Relaxed structures: Fm-3m Pt(110) on P63/mcm Sc5Si3(0001)

10 cells of Pt(110) on 2 of Sc5Si3(0001), with [001] along [11-20]; the film is strained by +0.1% and −1.9% in the plane and +1.5% along its normal. The learned potential PET-MAD placed the film on the substrate, for up to three pairs of terminations. DFT then relaxed up to 6 Å on each side of the interface, with the rest of the substrate held and the rest of the film rigid, and the same atoms of each slab alone.

The interface (Pt90Sc40Si24), relaxed in r2SCAN+rVV10:
154
Lattice="7.8823 0 0 0 13.6526 0 0 0 35.84" pbc="T T F"
Sc 2.062 -0.001 6.75
Si 4.904 0.001 6.797
Sc 6.849 1.789 6.754
Si 1.49 2.575 6.784
Si 5.429 4.247 6.79
Sc 2.909 5.043 6.763
Si 0.963 6.827 6.797
Sc 6.003 6.825 6.75
Sc 2.908 8.615 6.754
Si 5.431 9.401 6.784
Si 1.488 11.074 6.79
Sc 6.851 11.869 6.763
Sc 3.938 2.278 7.944
Sc 0 4.548 7.942
Sc 7.879 9.104 7.944
Sc 3.941 11.374 7.942
Si 3.091 0.001 9.5
Sc 5.941 0.003 9.529
Sc 0.972 1.684 9.526
Si 6.336 2.678 9.502
Si 2.395 4.15 9.509
Sc 4.911 5.147 9.528
Sc 2 6.829 9.529
Si 7.032 6.828 9.5
Sc 4.913 8.51 9.526
Si 2.394 9.505 9.502
Si 6.336 10.976 9.509
Sc 0.97 11.973 9.528
Sc 3.94 2.275 10.945
Sc 7.879 4.552 10.944
Sc 7.881 9.101 10.945
Sc 3.938 11.378 10.944
Sc 6.932 1.67 12.348
Si 5.506 4.155 12.328
Sc 2.972 5.154 12.342
Sc 6.953 12.012 12.324
Si 1.547 2.701 12.389
Si 0.803 6.832 12.394
Sc 3.003 8.476 12.414
Si 5.52 9.552 12.443
Sc 1.91 13.637 12.432
Sc 5.851 6.84 12.465
Si 1.61 10.918 12.509
Si 4.762 13.634 12.472
Sc 3.961 2.402 13.806
Sc 7.817 4.539 13.865
Sc 7.797 9.182 13.957
Sc 4.148 11.295 14.14
Si 3.271 0.093 14.927
Sc 1.99 6.655 15.004
Sc 6.05 0.109 15.05
Si 2.285 3.986 15.143
Si 2.386 9.258 15.052
Si 6.244 2.829 15.172
Sc 0.959 1.586 15.346
Si 7.095 6.837 15.298
Sc 1.265 11.836 15.255
Sc 4.875 5.2 15.441
Sc 4.992 8.621 15.474
Si 6.675 11.073 16.002
Pt 3.188 10.514 16.859
Sc 3.882 2.191 16.978
Pt 7.711 13.211 17.003
Sc 0.147 4.571 17.125
Pt 3.092 7.724 17.101
Sc 0.463 8.735 17.12
Pt 2.671 13.184 17.129
Pt 2.807 5.083 17.188
Pt 6.544 1.92 17.311
Pt 5.937 7.009 17.393
Pt 5.715 9.983 17.852
Pt 1.365 1.81 18.049
Pt 5.394 4.374 18.023
Sc 5.335 12.695 18.147
Pt 0.615 11.068 18.303
Pt 3.289 3.362 19.344
Pt 3.459 0.649 19.437
Pt 7.491 6.053 19.351
Pt 3.55 6.197 19.384
Pt 3.46 8.927 19.444
Pt 3.227 11.588 19.353
Pt 7.299 0.515 19.508
Pt 7.461 3.325 19.457
Pt 7.377 8.77 19.496
Pt 1.488 7.472 20.69
Pt 5.426 10.262 20.682
Pt 5.363 2.013 20.761
Pt 5.401 4.737 20.785
Pt 1.482 4.772 20.777
Pt 5.426 7.497 20.789
Pt 1.373 10.191 20.792
Pt 1.357 12.888 20.774
Pt 5.356 12.919 20.774
Pt 1.44 2 20.866
Pt 7.303 11.557 22.122
Pt 3.397 0.649 22.219
Pt 7.336 0.637 22.216
Pt 3.432 3.392 22.184
Pt 7.333 3.393 22.208
Pt 3.416 6.125 22.17
Pt 7.378 6.119 22.177
Pt 3.41 8.839 22.195
Pt 7.353 8.834 22.232
Pt 3.405 11.56 22.151
Pt 1.438 2.011 23.604
Pt 5.379 2.011 23.604
Pt 1.438 4.742 23.604
Pt 5.379 4.742 23.604
Pt 1.438 7.472 23.604
Pt 5.379 7.472 23.604
Pt 1.438 10.203 23.604
Pt 5.379 10.203 23.604
Pt 1.438 12.933 23.604
Pt 5.379 12.933 23.604
Pt 3.408 0.645 24.988
Pt 7.349 0.645 24.988
Pt 3.408 3.376 24.988
Pt 7.349 3.376 24.988
Pt 3.408 6.106 24.988
Pt 7.349 6.106 24.988
Pt 3.408 8.837 24.988
Pt 7.349 8.837 24.988
Pt 3.408 11.567 24.988
Pt 7.349 11.567 24.988
Pt 1.438 2.01 26.393
Pt 5.379 2.01 26.393
Pt 1.438 4.74 26.393
Pt 5.379 4.74 26.393
Pt 1.438 7.47 26.393
Pt 5.379 7.47 26.393
Pt 1.438 10.201 26.393
Pt 5.379 10.201 26.393
Pt 1.438 12.931 26.393
Pt 5.379 12.931 26.393
Pt 3.412 0.641 27.897
Pt 7.353 0.641 27.897
Pt 3.412 3.372 27.897
Pt 7.353 3.372 27.897
Pt 3.412 6.102 27.897
Pt 7.353 6.102 27.897
Pt 3.412 8.833 27.897
Pt 7.353 8.833 27.897
Pt 3.412 11.563 27.897
Pt 7.353 11.563 27.897
Pt 1.443 2.005 29.101
Pt 5.384 2.005 29.101
Pt 1.443 4.736 29.101
Pt 5.384 4.736 29.101
Pt 1.443 7.466 29.101
Pt 5.384 7.466 29.101
Pt 1.443 10.197 29.101
Pt 5.384 10.197 29.101
Pt 1.443 12.927 29.101
Pt 5.384 12.927 29.101

The strained slab of Fm-3m Pt(110) alone (Pt90), relaxed in r2SCAN+rVV10:
90
Lattice="7.8823 0 0 0 13.6526 0 0 0 25.6" pbc="T T F"
Pt 1.474 2.019 7.333
Pt 5.415 2.019 7.333
Pt 1.474 4.75 7.333
Pt 5.415 4.75 7.333
Pt 1.474 7.481 7.333
Pt 5.415 7.481 7.333
Pt 1.474 10.211 7.333
Pt 5.415 10.211 7.333
Pt 1.474 12.942 7.333
Pt 5.415 12.942 7.333
Pt 3.444 0.655 8.532
Pt 7.385 0.655 8.532
Pt 3.444 3.385 8.532
Pt 7.385 3.385 8.532
Pt 3.444 6.116 8.532
Pt 7.385 6.116 8.532
Pt 3.444 8.846 8.532
Pt 7.385 8.846 8.532
Pt 3.444 11.577 8.532
Pt 7.385 11.577 8.532
Pt 1.472 2.021 10.029
Pt 5.413 2.021 10.029
Pt 1.472 4.751 10.029
Pt 5.413 4.751 10.029
Pt 1.472 7.482 10.029
Pt 5.413 7.482 10.029
Pt 1.472 10.213 10.029
Pt 5.413 10.213 10.029
Pt 1.472 12.943 10.029
Pt 5.413 12.943 10.029
Pt 3.442 0.656 11.401
Pt 7.383 0.656 11.401
Pt 3.442 3.387 11.401
Pt 7.383 3.387 11.401
Pt 3.442 6.117 11.401
Pt 7.383 6.117 11.401
Pt 3.442 8.848 11.401
Pt 7.383 8.848 11.401
Pt 3.442 11.579 11.401
Pt 7.383 11.579 11.401
Pt 1.471 2.022 12.808
Pt 5.412 2.022 12.808
Pt 1.471 4.753 12.808
Pt 5.412 4.753 12.808
Pt 1.471 7.483 12.808
Pt 5.412 7.483 12.808
Pt 1.471 10.214 12.808
Pt 5.412 10.214 12.808
Pt 1.471 12.944 12.808
Pt 5.412 12.944 12.808
Pt 3.441 0.656 14.192
Pt 7.383 0.656 14.192
Pt 3.441 3.387 14.192
Pt 7.383 3.387 14.192
Pt 3.441 6.117 14.192
Pt 7.383 6.117 14.192
Pt 3.441 8.848 14.192
Pt 7.383 8.848 14.192
Pt 3.441 11.578 14.192
Pt 7.383 11.578 14.192
Pt 1.471 2.021 15.597
Pt 5.413 2.021 15.597
Pt 1.471 4.751 15.597
Pt 5.413 4.751 15.597
Pt 1.471 7.482 15.597
Pt 5.413 7.482 15.597
Pt 1.471 10.212 15.597
Pt 5.413 10.212 15.597
Pt 1.471 12.943 15.597
Pt 5.413 12.943 15.597
Pt 3.445 0.652 17.101
Pt 7.387 0.652 17.101
Pt 3.445 3.383 17.101
Pt 7.387 3.383 17.101
Pt 3.445 6.113 17.101
Pt 7.387 6.113 17.101
Pt 3.445 8.844 17.101
Pt 7.387 8.844 17.101
Pt 3.445 11.574 17.101
Pt 7.387 11.574 17.101
Pt 1.476 2.016 18.305
Pt 5.417 2.016 18.305
Pt 1.476 4.747 18.305
Pt 5.417 4.747 18.305
Pt 1.476 7.477 18.305
Pt 5.417 7.477 18.305
Pt 1.476 10.208 18.305
Pt 5.417 10.208 18.305
Pt 1.476 12.938 18.305
Pt 5.417 12.938 18.305

The interface (Pt90Sc40Si24), relaxed in r2SCAN+rVV10:
154
Lattice="7.8823 0 0 0 13.6526 0 0 0 38.4" pbc="T T F"
Sc 0 4.556 7.495
Sc 3.942 11.383 7.495
Si 1.466 2.714 8.826
Si 5.564 4.199 8.836
Si 0.86 6.736 8.831
Si 5.407 9.54 8.826
Si 1.623 11.026 8.836
Si 4.801 13.563 8.831
Sc 1.969 0.031 9.021
Sc 6.871 1.692 9.031
Sc 2.985 5.104 9.028
Sc 5.91 6.858 9.021
Sc 2.93 8.518 9.031
Sc 6.926 11.93 9.028
Sc 3.939 2.276 10.137
Sc 7.88 9.102 10.137
Sc 0.004 4.551 10.343
Sc 3.945 11.377 10.343
Si 3.086 0.025 11.723
Si 6.32 2.661 11.724
Si 2.422 4.143 11.727
Si 7.027 6.851 11.723
Si 2.379 9.487 11.724
Si 6.363 10.97 11.727
Sc 0.965 1.678 11.754
Sc 4.913 5.156 11.753
Sc 2.009 6.824 11.755
Sc 4.907 8.504 11.754
Sc 0.972 11.982 11.753
Sc 5.95 13.651 11.755
Sc 3.941 2.275 13.165
Sc 0 4.551 13.165
Sc 0 9.102 13.165
Sc 3.941 11.377 13.165
Si 1.562 10.966 14.509
Sc 6.932 1.702 14.645
Si 1.576 2.71 14.565
Si 5.528 4.127 14.62
Sc 3.011 5.144 14.602
Sc 2.989 8.524 14.572
Si 5.515 9.52 14.576
Sc 6.899 11.941 14.559
Si 4.794 13.641 14.6
Sc 1.929 0.007 14.697
Si 0.84 6.836 14.665
Sc 5.864 6.819 14.821
Sc 3.897 11.35 15.999
Sc 3.934 2.284 16.101
Sc 0.006 9.263 16.129
Sc 0.011 4.438 16.196
Sc 2.17 6.96 17.214
Sc 5.861 13.483 17.344
Si 3.014 0.018 17.386
Si 2.569 4.154 17.441
Si 7.15 6.907 17.426
Si 6.38 2.502 17.474
Si 2.303 9.665 17.486
Si 6.317 10.85 17.556
Sc 4.989 5.19 18.173
Sc 4.821 8.52 18.31
Sc 1.113 1.995 18.444
Pt 4.085 11.369 18.523
Sc 1.101 11.943 18.488
Pt 0.756 5.262 18.629
Sc 4.243 1.915 19.032
Sc 7.799 9.135 19.234
Pt 6.801 0.964 19.475
Pt 6.621 3.65 19.633
Pt 3.002 6.654 19.633
Pt 6.682 6.735 19.749
Pt 6.574 11.926 19.662
Pt 2.641 9.336 19.787
Pt 2.788 13.509 19.757
Pt 2.801 3.94 19.874
Pt 4.81 8.06 21.038
Pt 0.87 2.462 21.097
Pt 4.85 5.265 21.134
Pt 0.635 13.395 21.131
Pt 0.769 10.736 21.172
Pt 4.734 10.716 21.193
Pt 4.919 13.453 21.236
Pt 0.801 5.232 21.299
Pt 0.879 7.927 21.298
Pt 4.796 2.562 21.351
Pt 2.789 1.118 22.464
Pt 6.721 9.316 22.524
Pt 2.783 12.095 22.476
Pt 6.778 1.188 22.633
Pt 2.793 3.872 22.637
Pt 6.776 3.889 22.611
Pt 2.892 6.592 22.577
Pt 6.719 6.619 22.588
Pt 2.825 9.355 22.587
Pt 6.743 12.032 22.638
Pt 0.854 2.492 24.002
Pt 0.852 5.246 24.025
Pt 4.788 5.236 24.016
Pt 0.84 7.973 24.017
Pt 4.79 7.975 23.982
Pt 0.843 10.691 23.994
Pt 4.769 10.699 23.992
Pt 0.875 13.42 23.966
Pt 4.745 13.428 23.992
Pt 4.767 2.495 24.056
Pt 2.811 1.137 25.415
Pt 6.752 1.137 25.415
Pt 2.811 3.867 25.415
Pt 6.752 3.867 25.415
Pt 2.811 6.598 25.415
Pt 6.752 6.598 25.415
Pt 2.811 9.328 25.415
Pt 6.752 9.328 25.415
Pt 2.811 12.059 25.415
Pt 6.752 12.059 25.415
Pt 0.84 2.501 26.799
Pt 4.782 2.501 26.799
Pt 0.84 5.231 26.799
Pt 4.782 5.231 26.799
Pt 0.84 7.962 26.799
Pt 4.782 7.962 26.799
Pt 0.84 10.693 26.799
Pt 4.782 10.693 26.799
Pt 0.84 13.423 26.799
Pt 4.782 13.423 26.799
Pt 2.812 1.135 28.204
Pt 6.753 1.135 28.204
Pt 2.812 3.865 28.204
Pt 6.753 3.865 28.204
Pt 2.812 6.596 28.204
Pt 6.753 6.596 28.204
Pt 2.812 9.326 28.204
Pt 6.753 9.326 28.204
Pt 2.812 12.057 28.204
Pt 6.753 12.057 28.204
Pt 0.844 2.497 29.708
Pt 4.785 2.497 29.708
Pt 0.844 5.228 29.708
Pt 4.785 5.228 29.708
Pt 0.844 7.958 29.708
Pt 4.785 7.958 29.708
Pt 0.844 10.689 29.708
Pt 4.785 10.689 29.708
Pt 0.844 13.419 29.708
Pt 4.785 13.419 29.708
Pt 2.816 1.131 30.912
Pt 6.757 1.131 30.912
Pt 2.816 3.861 30.912
Pt 6.757 3.861 30.912
Pt 2.816 6.592 30.912
Pt 6.757 6.592 30.912
Pt 2.816 9.322 30.912
Pt 6.757 9.322 30.912
Pt 2.816 12.053 30.912
Pt 6.757 12.053 30.912

The interface (Pt90Sc40Si24), relaxed in r2SCAN+rVV10:
154
Lattice="7.8823 0 0 0 13.6526 0 0 0 36" pbc="T T F"
Sc 3.944 2.278 6.551
Sc 0.005 4.558 6.551
Sc 0.003 9.105 6.551
Sc 3.946 11.384 6.551
Si 4.728 0.003 7.889
Si 1.582 2.735 7.888
Si 5.526 4.091 7.886
Si 0.787 6.829 7.889
Si 5.523 9.561 7.888
Si 1.585 10.918 7.886
Sc 1.933 0 8.152
Sc 6.921 1.673 8.158
Sc 2.978 5.154 8.156
Sc 5.874 6.826 8.152
Sc 2.979 8.499 8.158
Sc 6.919 11.98 8.156
Sc 3.943 2.276 9.42
Sc 0.002 4.551 9.42
Sc 0.002 9.103 9.42
Sc 3.943 11.377 9.42
Si 3.09 0.001 10.868
Sc 5.959 0.001 10.921
Sc 0.966 1.67 10.919
Si 6.339 2.675 10.867
Si 2.399 4.151 10.869
Sc 4.906 5.16 10.919
Sc 2.018 6.828 10.921
Si 7.032 6.828 10.868
Sc 4.907 8.496 10.919
Si 2.398 9.502 10.867
Si 6.34 10.978 10.869
Sc 0.965 11.987 10.919
Sc 7.79 8.986 12.348
Sc 4.012 11.41 12.335
Sc 3.982 2.256 12.378
Sc 0.038 4.587 12.411
Si 1.575 10.886 13.36
Sc 6.978 11.977 13.474
Sc 3.001 8.456 13.618
Sc 2.994 5.126 13.745
Sc 1.938 13.601 13.661
Sc 6.958 1.591 13.881
Si 1.662 2.633 13.898
Si 5.579 4.116 13.87
Sc 5.813 6.821 13.885
Si 5.471 9.556 13.931
Si 4.707 13.583 13.96
Si 0.825 6.847 14.078
Sc 0.263 9.495 15.324
Sc 3.389 11.178 15.314
Sc 4.123 2.397 15.381
Sc 0.121 4.335 15.457
Pt 6.123 11.18 15.814
Si 0.242 12.781 15.905
Si 7.286 6.97 16.099
Si 6.544 2.171 16.584
Sc 2.229 7.013 16.636
Sc 1.547 1.592 16.745
Sc 5.352 8.743 16.82
Sc 5.446 5.064 16.912
Sc 5.308 13.456 16.876
Si 2.018 4.31 17.433
Si 2.102 9.746 17.353
Si 2.067 12.478 17.456
Pt 3.914 2.987 17.95
Pt 0.036 8.516 17.902
Pt 4.054 11.14 17.903
Pt 0.023 5.784 18.026
Pt 7.556 0.363 18.082
Pt 7.762 3.191 18.221
Sc 7.447 11.211 18.281
Pt 3.446 0.426 18.451
Pt 3.598 5.72 18.51
Pt 3.577 8.388 18.603
Pt 5.825 7.103 19.407
Pt 5.696 9.802 19.625
Pt 5.63 1.655 19.661
Pt 5.698 4.384 19.655
Pt 1.618 9.894 19.739
Pt 1.556 12.576 19.736
Pt 5.589 12.578 19.666
Pt 1.582 1.73 19.814
Pt 1.67 4.421 19.896
Pt 1.596 7.139 19.875
Pt 3.686 3.046 21.119
Pt 7.518 5.783 21.145
Pt 7.519 8.497 21.133
Pt 3.634 11.221 21.106
Pt 7.527 11.225 21.112
Pt 3.612 0.327 21.192
Pt 7.517 0.311 21.153
Pt 7.531 3.049 21.174
Pt 3.701 5.784 21.223
Pt 3.665 8.484 21.269
Pt 1.642 12.599 22.544
Pt 1.644 1.687 22.589
Pt 5.59 1.684 22.573
Pt 1.661 4.4 22.605
Pt 5.6 4.403 22.577
Pt 1.626 7.132 22.609
Pt 5.624 7.138 22.571
Pt 1.637 9.882 22.555
Pt 5.6 9.88 22.558
Pt 5.582 12.598 22.55
Pt 3.622 0.314 23.988
Pt 7.563 0.314 23.988
Pt 3.622 3.045 23.988
Pt 7.563 3.045 23.988
Pt 3.622 5.775 23.988
Pt 7.563 5.775 23.988
Pt 3.622 8.506 23.988
Pt 7.563 8.506 23.988
Pt 3.622 11.236 23.988
Pt 7.563 11.236 23.988
Pt 1.651 1.678 25.372
Pt 5.592 1.678 25.372
Pt 1.651 4.409 25.372
Pt 5.592 4.409 25.372
Pt 1.651 7.139 25.372
Pt 5.592 7.139 25.372
Pt 1.651 9.87 25.372
Pt 5.592 9.87 25.372
Pt 1.651 12.6 25.372
Pt 5.592 12.6 25.372
Pt 3.622 0.312 26.777
Pt 7.563 0.312 26.777
Pt 3.622 3.043 26.777
Pt 7.563 3.043 26.777
Pt 3.622 5.773 26.777
Pt 7.563 5.773 26.777
Pt 3.622 8.504 26.777
Pt 7.563 8.504 26.777
Pt 3.622 11.234 26.777
Pt 7.563 11.234 26.777
Pt 1.655 1.675 28.281
Pt 5.596 1.675 28.281
Pt 1.655 4.405 28.281
Pt 5.596 4.405 28.281
Pt 1.655 7.136 28.281
Pt 5.596 7.136 28.281
Pt 1.655 9.866 28.281
Pt 5.596 9.866 28.281
Pt 1.655 12.597 28.281
Pt 5.596 12.597 28.281
Pt 3.627 0.308 29.486
Pt 7.568 0.308 29.486
Pt 3.627 3.038 29.486
Pt 7.568 3.038 29.486
Pt 3.627 5.769 29.486
Pt 7.568 5.769 29.486
Pt 3.627 8.499 29.486
Pt 7.568 8.499 29.486
Pt 3.627 11.23 29.486
Pt 7.568 11.23 29.486
